Relaxed structures from a DFT study of these cases:
- Hf(NO3)4 adsorbed on a full inhibitor layer of bis(dimethylamino)dimethylsilane (bound by SiMe2(NMe2)2 + H* → SiC4H12N* + C2H7N; 2.1 per nm²) on amorphous SiO2 with 4.1 OH per nm²
- the reaction O-H* + Hf(NO3)4 → O-Hf(NO3)3* + HNO3 at a full inhibitor layer of bis(dimethylamino)dimethylsilane (bound by SiMe2(NMe2)2 + H* → SiC4H12N* + C2H7N; 2.1 per nm²) on amorphous SiO2 with 4.1 OH per nm²
- the reaction O-[C4H12NSi]* + Hf(NO3)4 → O-Hf(NO3)3* + [C4H12NSi]NO3 at a full inhibitor layer of bis(dimethylamino)dimethylsilane (bound by SiMe2(NMe2)2 + H* → SiC4H12N* + C2H7N; 2.1 per nm²) on amorphous SiO2 with 4.1 OH per nm²
- Hf(NO3)4 adsorbed on a full inhibitor layer of bis(dimethylamino)dimethylsilane (bound by SiMe2(NMe2)2 + H* → SiC4H12N* + C2H7N; 2.1 per nm²), less one molecule per cell, on amorphous SiO2 with 4.1 OH per nm²
- the reaction O-H* + Hf(NO3)4 → O-Hf(NO3)3* + HNO3 at a full inhibitor layer of bis(dimethylamino)dimethylsilane (bound by SiMe2(NMe2)2 + H* → SiC4H12N* + C2H7N; 2.1 per nm²), less one molecule per cell, on amorphous SiO2 with 4.1 OH per nm²
- the reaction O-[C4H12NSi]* + Hf(NO3)4 → O-Hf(NO3)3* + [C4H12NSi]NO3 at a full inhibitor layer of bis(dimethylamino)dimethylsilane (bound by SiMe2(NMe2)2 + H* → SiC4H12N* + C2H7N; 2.1 per nm²), less one molecule per cell, on amorphous SiO2 with 4.1 OH per nm²

They can include metastable forms and reference structures, such as a clean host or a free molecule. Learned potentials proposed many of the starting structures, and made any amorphous part.

A slab (C12H45HfN7O72Si32), relaxed in r2SCAN+rVV10 with the first 34 atoms held:
169
Lattice="12.0481 0 0 -0.1842 12.0409 0 0 0 30" pbc="T T F"
H 6.495 8.504 6
H 1.397 2.37 6.221
H 5.891 4.253 6.189
H 11.44 11.547 6.235
O 0.269 11.591 6.618
O 0.771 2.226 6.933
O 8.161 3.645 7.092
H 10.633 4.226 7.212
Si 6.606 3.958 7.436
Si 6.571 8.685 7.449
Si 0.771 0.764 7.654
O 7.192 10.182 7.744
H 2.94 4.14 7.884
Si 9.444 3.98 8.027
O 5.941 2.668 8.148
O 7.549 7.546 8.092
O 5.076 8.57 8.086
O 2.237 0.405 8.21
O 6.488 5.182 8.481
O 9.145 0.083 8.704
O 11.695 0.874 8.784
O 9.067 5.368 8.81
O 3.884 10.753 8.875
O 9.703 2.679 8.951
Si 7.654 6.183 8.968
Si 7.948 10.878 9.001
Si 3.326 0.06 9.346
Si 10.2 1.178 9.301
Si 4.285 9.267 9.312
O 8.806 9.659 9.647
O 2.968 8.441 9.835
O 6.863 11.426 10.101
O 5.329 9.28 10.562
O 2.308 11.819 10.685
Si 3.011 4.296 9.338
O 2.988 5.891 9.485
O 4.476 1.166 9.668
Si 5.37 2.52 9.663
O 4.386 3.748 9.991
O 1.81 3.586 10.17
O 7.308 6.474 10.515
Si 2.839 7.027 10.595
O 6.592 2.663 10.739
O 10.358 1.089 10.911
Si 9.197 9.488 11.217
O 1.413 6.785 11.34
O 10.681 10.026 11.472
O 11.778 3.23 11.626
O 4.134 7.037 11.587
Si 1.349 3.307 11.702
O 9.009 7.978 11.735
Si 7.094 11.492 11.699
O 9.11 3.132 11.915
Si 4.969 8.406 11.919
O 7.946 0.871 12.002
Si 10.529 2.282 11.999
Si 7.612 2.439 11.978
Si 7.661 7.101 11.955
Si 2.017 0.29 12.137
O 8.17 10.369 12.105
O 2.026 1.921 12.238
O 0.318 11.847 12.333
O 6.407 7.983 12.518
O 1.768 4.568 12.664
O 5.834 11.335 12.693
Si 1.209 6.1 12.811
Si 11.431 10.619 12.774
O 3.981 9.252 12.872
O 7.952 5.96 13.033
O 0.298 9.383 13.275
O 2.74 11.605 13.263
O 7.007 2.819 13.427
O 10.84 1.763 13.5
O 11.771 6.025 13.468
H 9.282 3.914 13.617
O 1.953 7.196 13.771
O 10.362 11.235 13.84
Si 3.368 10.278 13.964
H 4.588 5.846 14.08
Si 1.14 8.505 14.347
Si 5.94 11.33 14.347
H 7.981 10.348 14.414
Si 10.235 0.656 14.537
O 9.227 4.259 14.52
Si 8.53 5.732 14.532
O 8.679 1.071 14.63
H 5.066 4.257 14.653
Si 7.317 1.936 14.788
O 6.174 0.805 14.863
O 9.698 6.814 14.867
O 2.274 9.516 14.899
O 7.125 10.372 14.853
O 4.557 10.743 14.93
C 4.68 5.223 14.976
Si 11.281 6.511 14.97
H 5.881 8.348 15.183
H 3.648 1.025 15.264
H 1.192 1.608 15.303
H 3.991 2.753 15.396
H 3.672 5.091 15.379
O 0.039 7.892 15.358
H 1.642 3.312 15.484
O 7.378 5.773 15.636
C 3.79 1.848 15.97
C 1.447 2.386 16.037
O 10.79 0.606 16.053
O 7.167 2.828 16.114
H 7.442 3.754 16.081
O 11.625 5.43 16.11
C 5.467 7.902 16.086
H 4.38 8.031 16.065
Si 5.814 6.09 16.163
O 9.531 10.121 16.253
H 4.679 1.637 16.567
H 0.569 2.56 16.658
H 9.819 3.595 16.702
N 2.62 2.037 16.82
O 8.335 8.386 16.828
H 5.849 8.472 16.931
N 8.896 9.398 17.103
H 2.412 10.824 17.119
O 8.128 0.145 17.188
H 4.413 3.894 17.412
H 4.058 11.305 17.52
H 8.796 4.701 17.648
C 9.559 3.906 17.712
Hf 10.04 11.718 17.718
H 1.906 4.404 17.835
N 5.683 5.526 17.767
Si 11.755 5.553 17.765
H 11.539 8.027 17.77
O 11.748 10.348 17.779
H 2.085 6.164 17.853
C 3.025 11.318 17.875
Si 2.678 1.017 18.187
H 9.089 3.061 18.226
C 5.049 4.302 18.195
C 1.487 5.331 18.234
H 10.016 7.224 18.205
C 11.102 7.199 18.327
O 8.937 9.886 18.297
N 7.772 0.478 18.382
N 10.746 4.32 18.44
O 0.965 0.761 18.502
H 5.782 3.532 18.477
H 6.93 7.066 18.484
O 6.657 0.783 18.672
O 11.024 1.535 18.787
C 6.409 6.177 18.841
H 2.979 10.728 18.792
N 0.176 1.687 19.063
H 4.415 4.497 19.069
N 11.875 10.34 19.07
O 8.75 0.446 19.213
H 1.61 5.312 19.319
H 7.16 5.504 19.278
H 11.316 7.349 19.388
H 4.577 1.668 19.563
H 5.728 6.479 19.648
O 0.675 9.721 19.633
C 3.494 1.708 19.688
O 11.003 11.067 19.658
O 0.621 2.55 19.751
H 3.203 2.735 19.891
C 10.452 4.497 19.856
H 9.652 5.234 20.025
H 10.133 3.547 20.295
H 11.339 4.829 20.4
H 3.245 1.094 20.557

A slab (C8H33HfN5O69Si31), relaxed in r2SCAN+rVV10 with the first 34 atoms held:
147
Lattice="12.0481 0 0 -0.1842 12.0409 0 0 0 30" pbc="T T F"
H 6.495 8.504 6
H 1.397 2.37 6.221
H 5.891 4.253 6.189
H 11.44 11.547 6.235
O 0.269 11.591 6.618
O 0.771 2.226 6.933
O 8.161 3.645 7.092
H 10.633 4.226 7.212
Si 6.606 3.958 7.436
Si 6.571 8.685 7.449
Si 0.771 0.764 7.654
O 7.192 10.182 7.744
H 2.94 4.14 7.884
Si 9.444 3.98 8.027
O 5.941 2.668 8.148
O 7.549 7.546 8.092
O 5.076 8.57 8.086
O 2.237 0.405 8.21
O 6.488 5.182 8.481
O 9.145 0.083 8.704
O 11.695 0.874 8.784
O 9.067 5.368 8.81
O 3.884 10.753 8.875
O 9.703 2.679 8.951
Si 7.654 6.183 8.968
Si 7.948 10.878 9.001
Si 3.326 0.06 9.346
Si 10.2 1.178 9.301
Si 4.285 9.267 9.312
O 8.806 9.659 9.647
O 2.968 8.441 9.835
O 6.863 11.426 10.101
O 5.329 9.28 10.562
O 2.308 11.819 10.685
Si 3.018 4.302 9.334
O 3.02 5.896 9.476
O 4.475 1.164 9.664
Si 5.367 2.516 9.665
O 4.387 3.747 9.991
O 1.81 3.607 10.165
O 7.319 6.458 10.524
Si 2.851 7.027 10.586
O 6.557 2.642 10.78
O 10.341 1.074 10.901
Si 9.195 9.475 11.213
O 1.412 6.803 11.296
O 10.687 10.004 11.44
O 11.743 3.245 11.551
O 4.134 7.043 11.592
Si 1.311 3.322 11.682
O 9.012 7.968 11.74
Si 7.098 11.485 11.709
Si 10.495 2.309 11.933
O 9.076 3.149 11.86
Si 4.971 8.41 11.925
O 7.966 0.86 12.008
Si 7.602 2.421 11.998
Si 7.669 7.085 11.968
Si 2.006 0.299 12.132
O 8.171 10.355 12.104
O 1.985 1.934 12.223
O 0.305 11.851 12.308
O 6.41 7.969 12.518
O 1.665 4.589 12.658
Si 11.445 10.598 12.733
O 5.864 11.352 12.744
Si 1.136 6.136 12.756
O 3.993 9.269 12.877
O 7.969 5.958 13.063
O 0.323 9.384 13.244
O 11.653 6.191 13.299
O 2.719 11.613 13.267
O 10.789 1.78 13.424
O 7.07 2.769 13.486
H 9.33 3.872 13.58
H 4.958 5.585 13.616
O 1.903 7.171 13.766
O 10.361 11.197 13.801
Si 3.356 10.286 13.97
Si 1.124 8.5 14.345
Si 10.261 0.64 14.435
H 4.938 4.013 14.405
Si 5.932 11.333 14.407
O 9.319 4.214 14.483
Si 8.549 5.646 14.549
H 7.957 10.328 14.513
C 4.735 5.075 14.556
O 8.707 0.95 14.7
H 3.664 5.194 14.74
Si 7.376 1.885 14.852
Si 11.279 6.517 14.882
O 2.272 9.496 14.892
O 7.096 10.354 14.938
O 4.531 10.755 14.949
O 6.185 0.802 14.959
O 9.678 6.737 14.984
H 5.873 8.142 15.184
O -0.02 7.917 15.333
O 7.365 5.561 15.628
O 11.873 5.327 15.772
O 11.024 0.665 15.865
Si 5.724 5.809 15.944
H 7.483 3.731 16.121
C 5.505 7.64 16.081
O 7.388 2.768 16.186
H 4.45 7.896 16.207
O 9.703 10.102 16.488
H 4.228 3.443 16.558
H 1.49 3.034 16.722
H 6.055 8.07 16.92
H 2.566 5.951 17.046
H 11.849 2.727 17.091
O 0.381 10.466 17.184
H 9.768 4.189 17.298
C 0.681 3.287 17.412
N 5.344 5.01 17.403
Si 0.285 5.103 17.353
C 4.634 3.752 17.521
Hf 10.672 11.762 17.532
O 8.866 8.395 17.57
N 9.459 9.421 17.559
C 1.753 6.173 17.743
H 1.516 7.236 17.651
O 8.728 0.303 17.765
H 5.292 2.951 17.879
H 8.913 5.539 18.054
N 1.109 11.081 18.051
H 3.798 3.848 18.226
C 9.744 4.834 18.182
N 11.003 5.539 18.337
O 2.234 10.811 18.297
H 0.96 2.951 18.412
H 6.451 6.385 18.548
O 0.642 0.011 18.636
O 9.931 9.993 18.625
N 8.983 1.175 18.674
C 5.9 5.45 18.668
H 2.14 5.995 18.749
O 10.262 1.23 18.956
H 9.52 4.203 19.054
H 6.59 4.703 19.082
O 8.174 1.85 19.209
H 5.108 5.618 19.409
C 11.046 6.37 19.521
H 10.226 7.097 19.511
H -0.063 6.921 19.572
H 10.949 5.777 20.442

A molecule (C4H12N2O3Si), relaxed in r2SCAN+rVV10:
22
C4H12N2O3Si
Si 0.275 -0.221 0.625
C 1.647 0.552 1.603
H 2.61 0.378 1.119
H 1.516 1.627 1.728
H 1.686 0.113 2.602
C 0.313 -2.071 0.671
H 0.405 -2.406 1.707
H 1.178 -2.448 0.122
H -0.584 -2.523 0.252
C 0.394 1.79 -1.256
N 0.215 0.379 -0.963
C -0.375 -0.346 -2.074
H 0.858 2.306 -0.416
H 1.041 1.921 -2.131
H -0.562 2.284 -1.472
H -0.493 -1.4 -1.829
H 0.269 -0.27 -2.958
H -1.363 0.05 -2.337
O -1.041 0.338 1.623
N -2.335 0.055 1.229
O -3.192 0.515 1.928
O -2.463 -0.62 0.225

A molecule (C4H12N2O3Si), relaxed in r2SCAN+rVV10:
22
C4H12N2O3Si
Si 0.104 -0.478 0.518
C 1.244 0.235 1.791
H 2.28 0.171 1.453
H 1.022 1.275 2.022
H 1.16 -0.339 2.716
C 0.274 -2.316 0.346
H 0.216 -2.788 1.328
H 1.236 -2.574 -0.099
H -0.514 -2.752 -0.269
C 0.639 1.7 -1.123
N 0.246 0.31 -0.98
C -0.334 -0.228 -2.197
H 1.078 2.075 -0.2
H 1.382 1.802 -1.922
H -0.218 2.339 -1.369
H -0.607 -1.275 -2.069
H 0.383 -0.166 -3.023
H -1.235 0.324 -2.495
O -1.468 1.739 1.17
N -2.125 0.743 1.408
O -3.246 0.676 1.827
O -1.515 -0.473 1.165

A molecule (C4H12N2O3Si), relaxed in r2SCAN+rVV10:
22
C4H12N2O3Si
Si 0.133 -0.122 0.458
C 1.207 1.049 1.409
H 2.211 1.078 0.98
H 0.809 2.065 1.403
H 1.286 0.733 2.448
C 0.388 -1.916 0.845
H 0.518 -2.057 1.918
H 1.279 -2.292 0.338
H -0.461 -2.526 0.533
C 0.389 1.5 -1.761
N 0.268 0.159 -1.217
C -0.242 -0.786 -2.196
H 0.807 2.181 -1.021
H 1.057 1.496 -2.629
H -0.58 1.901 -2.086
H -0.294 -1.789 -1.775
H 0.421 -0.821 -3.067
H -1.245 -0.511 -2.548
O -1.225 -0.217 2.912
N -2.018 0.158 2.069
O -3.174 0.442 2.209
O -1.534 0.276 0.777

A slab (C8H34HfN6O72Si31), relaxed in r2SCAN+rVV10 with the first 34 atoms held:
152
Lattice="12.0481 0 0 -0.1842 12.0409 0 0 0 30" pbc="T T F"
H 6.495 8.504 6
H 1.397 2.37 6.221
H 5.891 4.253 6.189
H 11.44 11.547 6.235
O 0.269 11.591 6.618
O 0.771 2.226 6.933
O 8.161 3.645 7.092
H 10.633 4.226 7.212
Si 6.606 3.958 7.436
Si 6.571 8.685 7.449
Si 0.771 0.764 7.654
O 7.192 10.182 7.744
H 2.94 4.14 7.884
Si 9.444 3.98 8.027
O 5.941 2.668 8.148
O 7.549 7.546 8.092
O 5.076 8.57 8.086
O 2.237 0.405 8.21
O 6.488 5.182 8.481
O 9.145 0.083 8.704
O 11.695 0.874 8.784
O 9.067 5.368 8.81
O 3.884 10.753 8.875
O 9.703 2.679 8.951
Si 7.654 6.183 8.968
Si 7.948 10.878 9.001
Si 3.326 0.06 9.346
Si 10.2 1.178 9.301
Si 4.285 9.267 9.312
O 8.806 9.659 9.647
O 2.968 8.441 9.835
O 6.863 11.426 10.101
O 5.329 9.28 10.562
O 2.308 11.819 10.685
Si 3.026 4.293 9.328
O 3.034 5.889 9.456
O 4.474 1.162 9.662
Si 5.368 2.511 9.663
O 4.391 3.742 9.995
O 1.814 3.586 10.143
O 7.309 6.458 10.519
Si 2.852 7.019 10.564
O 6.564 2.629 10.766
O 10.34 1.072 10.902
O 1.396 6.782 11.238
Si 9.17 9.487 11.232
O 11.745 3.237 11.535
O 4.126 7.034 11.581
O 10.631 10.05 11.557
Si 1.314 3.3 11.659
O 9.003 7.967 11.735
Si 7.073 11.489 11.712
O 9.072 3.151 11.846
Si 10.492 2.309 11.931
Si 4.966 8.4 11.917
O 7.966 0.853 12.021
Si 7.603 2.415 11.988
Si 7.659 7.088 11.96
Si 1.997 0.279 12.138
O 8.117 10.339 12.112
O 1.98 1.918 12.218
O 0.297 11.84 12.345
O 6.399 7.96 12.517
O 1.684 4.576 12.62
Si 1.139 6.117 12.699
O 5.821 11.387 12.73
Si 11.412 10.633 12.847
O 3.999 9.259 12.872
O 7.94 5.949 13.049
O 11.664 6.141 13.264
O 0.263 9.384 13.342
O 2.707 11.58 13.265
O 10.776 1.818 13.431
O 7.056 2.784 13.463
H 9.288 3.867 13.547
H 5.14 5.638 13.639
O 1.913 7.16 13.688
Si 3.355 10.263 13.97
O 10.409 11.276 13.973
Si 1.134 8.453 14.344
Si 5.908 11.363 14.392
H 4.832 4.134 14.49
O 9.279 4.202 14.456
Si 8.536 5.647 14.526
Si 10.29 0.75 14.552
C 4.778 5.221 14.581
O 8.704 1.005 14.745
H 3.73 5.512 14.678
Si 7.353 1.918 14.842
Si 11.272 6.443 14.844
H 8.001 10.609 14.753
O 6.164 0.831 14.94
O 9.684 6.736 14.917
O 2.309 9.417 14.887
O 7.079 10.386 14.906
O 4.525 10.752 14.947
H 1.07 2.595 14.966
H 2.407 3.729 15.186
H 5.9 8.201 15.203
O 0.065 7.76 15.346
C 1.65 3.145 15.711
O 11.694 5.188 15.732
O 7.396 5.587 15.653
O 11.065 0.926 15.953
Si 5.767 5.892 15.999
H 7.47 3.776 16.088
C 5.628 7.729 16.149
O 7.292 2.826 16.156
H 2.169 2.41 16.33
O 1.616 11.826 16.285
H 11.143 1.825 16.43
H 4.608 8.034 16.395
O 0.037 10.314 16.464
H 4.51 3.385 16.587
Si 0.525 4.221 16.709
H 9.664 4.202 16.943
H 6.297 8.151 16.901
N 0.789 11.271 16.919
O 9.17 10.727 16.987
H 2.18 5.895 17.426
O 10.352 8.228 17.398
N 11.404 3.155 17.488
N 5.323 5.121 17.456
O 7.999 0.289 17.615
C 4.785 3.777 17.564
C 10.09 3.72 17.818
N 8.776 11.664 17.783
C 1.4 5.316 17.929
H 5.511 3.084 18.003
H 9.413 2.92 18.133
H 3.889 3.778 18.197
O 0.519 11.547 18.154
O 8.837 6.938 18.303
N 9.469 7.943 18.293
Hf 10.871 10.165 18.26
H 0.697 6.026 18.374
H 0.92 2.107 18.455
H 10.152 4.455 18.633
C 11.971 2.493 18.67
H 1.878 4.764 18.74
H 6.086 6.669 18.662
C 5.712 5.65 18.751
O 9.567 11.79 18.812
H 11.338 1.654 18.961
H 6.5 5.042 19.215
O 9.356 8.873 19.19
O 0.219 8.855 19.31
H 4.854 5.662 19.435
H -0.011 3.178 19.526
N 0.138 9.501 20.435
O 11.374 10.503 20.365
O 0.737 9.195 21.41

A slab (C8H34HfN6O72Si31), relaxed in r2SCAN+rVV10 with the first 34 atoms held:
152
Lattice="12.0481 0 0 -0.1842 12.0409 0 0 0 30" pbc="T T F"
H 6.495 8.504 6
H 1.397 2.37 6.221
H 5.891 4.253 6.189
H 11.44 11.547 6.235
O 0.269 11.591 6.618
O 0.771 2.226 6.933
O 8.161 3.645 7.092
H 10.633 4.226 7.212
Si 6.606 3.958 7.436
Si 6.571 8.685 7.449
Si 0.771 0.764 7.654
O 7.192 10.182 7.744
H 2.94 4.14 7.884
Si 9.444 3.98 8.027
O 5.941 2.668 8.148
O 7.549 7.546 8.092
O 5.076 8.57 8.086
O 2.237 0.405 8.21
O 6.488 5.182 8.481
O 9.145 0.083 8.704
O 11.695 0.874 8.784
O 9.067 5.368 8.81
O 3.884 10.753 8.875
O 9.703 2.679 8.951
Si 7.654 6.183 8.968
Si 7.948 10.878 9.001
Si 3.326 0.06 9.346
Si 10.2 1.178 9.301
Si 4.285 9.267 9.312
O 8.806 9.659 9.647
O 2.968 8.441 9.835
O 6.863 11.426 10.101
O 5.329 9.28 10.562
O 2.308 11.819 10.685
Si 3.024 4.294 9.329
O 3.031 5.89 9.453
O 4.474 1.161 9.66
Si 5.366 2.511 9.661
O 4.391 3.742 9.993
O 1.814 3.591 10.15
O 7.311 6.463 10.517
Si 2.855 7.017 10.566
O 6.564 2.62 10.762
O 10.337 1.076 10.904
O 1.4 6.779 11.246
Si 9.181 9.493 11.23
O 11.742 3.24 11.536
O 4.133 7.026 11.577
O 10.636 10.068 11.564
Si 1.311 3.301 11.665
O 9.013 7.974 11.729
Si 7.076 11.487 11.71
Si 10.485 2.315 11.933
O 9.061 3.15 11.854
Si 4.972 8.392 11.913
O 7.961 0.85 12.037
Si 7.592 2.412 11.995
Si 7.668 7.095 11.954
Si 2.007 0.278 12.142
O 8.125 10.341 12.113
O 1.979 1.917 12.22
O 0.31 11.837 12.376
O 6.409 7.967 12.513
O 1.678 4.575 12.631
Si 1.139 6.119 12.709
O 5.828 11.362 12.728
O 3.997 9.248 12.862
Si 11.4 10.646 12.868
O 7.969 5.959 13.037
O 2.744 11.579 13.248
O 11.664 6.146 13.278
O 10.77 1.83 13.436
O 0.227 9.388 13.38
O 7.023 2.781 13.46
H 9.264 3.866 13.56
O 1.906 7.168 13.696
Si 3.366 10.255 13.962
O 10.378 11.301 13.974
Si 1.127 8.459 14.358
Si 5.925 11.327 14.387
O 9.251 4.208 14.465
Si 8.544 5.668 14.52
H 7.989 10.428 14.504
Si 10.273 0.778 14.566
O 8.702 1.081 14.794
O 6.174 0.79 14.941
Si 7.309 1.934 14.852
Si 11.28 6.447 14.859
O 9.693 6.751 14.933
O 2.31 9.424 14.878
O 7.109 10.348 14.885
O 4.546 10.711 14.947
H 5.269 7.831 15.026
H 1.362 2.713 15.136
H 4.464 6.266 15.115
H 2.514 4.029 15.372
O 0.07 7.76 15.374
O 7.378 5.636 15.617
O 11.681 5.178 15.738
C 4.924 7.055 15.714
C 1.823 3.358 15.889
O 1.676 11.984 15.939
O 11.076 0.926 15.955
H 7.238 3.829 16.031
O 7.155 2.869 16.143
H 4.157 7.502 16.35
H 11.206 1.802 16.457
H 2.415 2.72 16.55
O 0.225 10.437 16.5
Si 6.384 6.469 16.692
H 7.432 8.684 16.652
N 0.938 11.5 16.724
H 9.649 3.949 16.783
Si 0.52 4.308 16.798
H 4.05 4.903 17.099
O 9.379 10.601 17.164
C 7.431 7.848 17.355
N 11.45 3.153 17.527
H 8.462 7.508 17.456
O 8.025 0.061 17.594
H 5.026 3.5 17.572
H 1.777 6.272 17.58
C 10.068 3.614 17.728
C 4.753 4.528 17.843
N 8.887 11.601 17.815
N 5.913 5.393 17.928
O 0.736 11.974 17.906
O 10.993 8.386 17.978
H 9.458 2.784 18.093
C 1.193 5.487 18.067
H 7.076 8.211 18.321
Hf 11.21 10.53 18.386
H 10.008 4.428 18.463
H 0.372 5.974 18.599
H 0.975 2.342 18.693
C 11.985 2.655 18.805
H 7.215 3.949 18.769
H 4.234 4.498 18.809
H 1.835 5.002 18.803
O 9.688 12.002 18.765
C 6.848 4.967 18.954
H 7.707 5.638 18.997
H 11.405 1.798 19.145
N 10.338 8.146 19.064
O 10.021 7.055 19.414
H 11.931 3.423 19.587
O 0.805 9.666 19.554
O 10.069 9.218 19.731
H 6.368 4.976 19.939
O 11.787 11.369 20.321
N 0.707 10.534 20.514
O 1.421 10.554 21.459

A slab (C8H34N2O60Si31), relaxed in r2SCAN+rVV10 with the first 34 atoms held:
135
Lattice="12.0481 0 0 -0.1842 12.0409 0 0 0 27.5" pbc="T T F"
H 6.495 8.504 6
H 1.397 2.37 6.221
H 5.891 4.253 6.189
H 11.44 11.547 6.235
O 0.269 11.591 6.618
O 0.771 2.226 6.933
O 8.161 3.645 7.092
H 10.633 4.226 7.212
Si 6.606 3.958 7.436
Si 6.571 8.685 7.449
Si 0.771 0.764 7.654
O 7.192 10.182 7.743
H 2.94 4.14 7.884
Si 9.444 3.98 8.027
O 5.941 2.668 8.148
O 7.549 7.546 8.092
O 5.076 8.57 8.086
O 2.237 0.405 8.21
O 6.488 5.182 8.481
O 9.145 0.083 8.704
O 11.695 0.874 8.784
O 9.067 5.368 8.81
O 3.884 10.753 8.875
O 9.703 2.679 8.951
Si 7.654 6.183 8.968
Si 7.948 10.878 9
Si 3.326 0.06 9.347
Si 10.2 1.178 9.301
Si 4.285 9.267 9.312
O 8.806 9.659 9.647
O 2.968 8.441 9.835
O 6.863 11.426 10.101
O 5.329 9.28 10.562
O 2.308 11.819 10.685
Si 3.011 4.292 9.328
O 3.019 5.888 9.458
O 4.47 1.163 9.658
Si 5.36 2.514 9.662
O 4.376 3.742 9.99
O 1.797 3.591 10.145
O 7.31 6.457 10.52
Si 2.858 7.02 10.564
O 6.529 2.626 10.785
O 10.348 1.092 10.901
Si 9.176 9.48 11.226
O 1.407 6.802 11.256
O 11.72 3.28 11.547
O 10.653 10.014 11.524
O 4.133 7.032 11.579
O 9.034 3.173 11.746
Si 1.287 3.307 11.658
O 8.998 7.967 11.747
Si 7.085 11.503 11.708
Si 10.443 2.361 11.916
Si 4.974 8.397 11.919
O 7.951 0.871 12.039
Si 7.599 2.444 11.989
Si 7.667 7.066 11.965
Si 1.994 0.279 12.136
O 8.14 10.355 12.108
O 1.944 1.916 12.214
O 0.312 11.798 12.357
O 6.403 7.939 12.524
O 1.685 4.581 12.624
Si 1.16 6.127 12.708
O 5.832 11.36 12.721
Si 11.402 10.603 12.829
O 3.997 9.248 12.88
O 7.977 5.916 13.039
O 11.684 6.166 13.275
O 2.728 11.598 13.264
O 10.739 1.822 13.399
O 0.214 9.345 13.376
O 7.064 2.804 13.475
H 5.031 5.568 13.654
O 1.926 7.164 13.716
O 10.358 11.248 13.907
Si 3.364 10.274 13.967
Si 1.136 8.455 14.365
H 7.965 10.417 14.416
Si 5.928 11.353 14.38
Si 10.28 0.722 14.499
H 4.811 4.069 14.547
O 9.28 4.138 14.498
Si 8.565 5.6 14.511
C 4.728 5.155 14.62
O 8.715 1.013 14.772
Si 7.365 1.919 14.835
H 3.679 5.422 14.761
Si 11.296 6.454 14.848
O 6.178 0.821 14.926
H 1.027 2.534 14.946
H 10.147 4.081 14.919
O 9.703 6.703 14.925
O 2.281 9.467 14.887
O 7.125 10.396 14.885
O 4.543 10.748 14.944
H 2.353 3.688 15.1
H 5.956 8.196 15.166
O 0.092 7.742 15.402
O 7.388 5.579 15.603
C 1.627 3.1 15.662
O 11.653 5.12 15.687
O 11.159 0.86 15.834
Si 5.772 5.88 15.967
H 7.454 3.755 16.103
C 5.591 7.714 16.075
O 7.277 2.806 16.17
H 4.541 7.989 16.204
H 11.147 1.722 16.322
H 2.181 2.377 16.264
H 4.212 3.591 16.748
Si 0.526 4.178 16.685
H 6.151 8.155 16.902
H 9.766 4.447 17.26
H 2.245 5.822 17.371
N 11.408 3.134 17.473
N 5.44 5.131 17.47
C 4.751 3.869 17.652
H 5.446 3.055 17.888
C 1.417 5.303 17.862
C 10.158 3.716 17.967
H 0.85 1.775 18.106
H 9.404 2.933 18.087
H 0.737 6.06 18.26
C 11.974 2.221 18.473
H 4.025 3.948 18.471
H 6.709 6.466 18.485
C 6.191 5.519 18.647
H 11.272 1.407 18.67
H 1.837 4.749 18.704
H 10.295 4.215 18.936
H 6.945 4.763 18.912
H 0.132 2.732 19.423
H 5.528 5.642 19.513
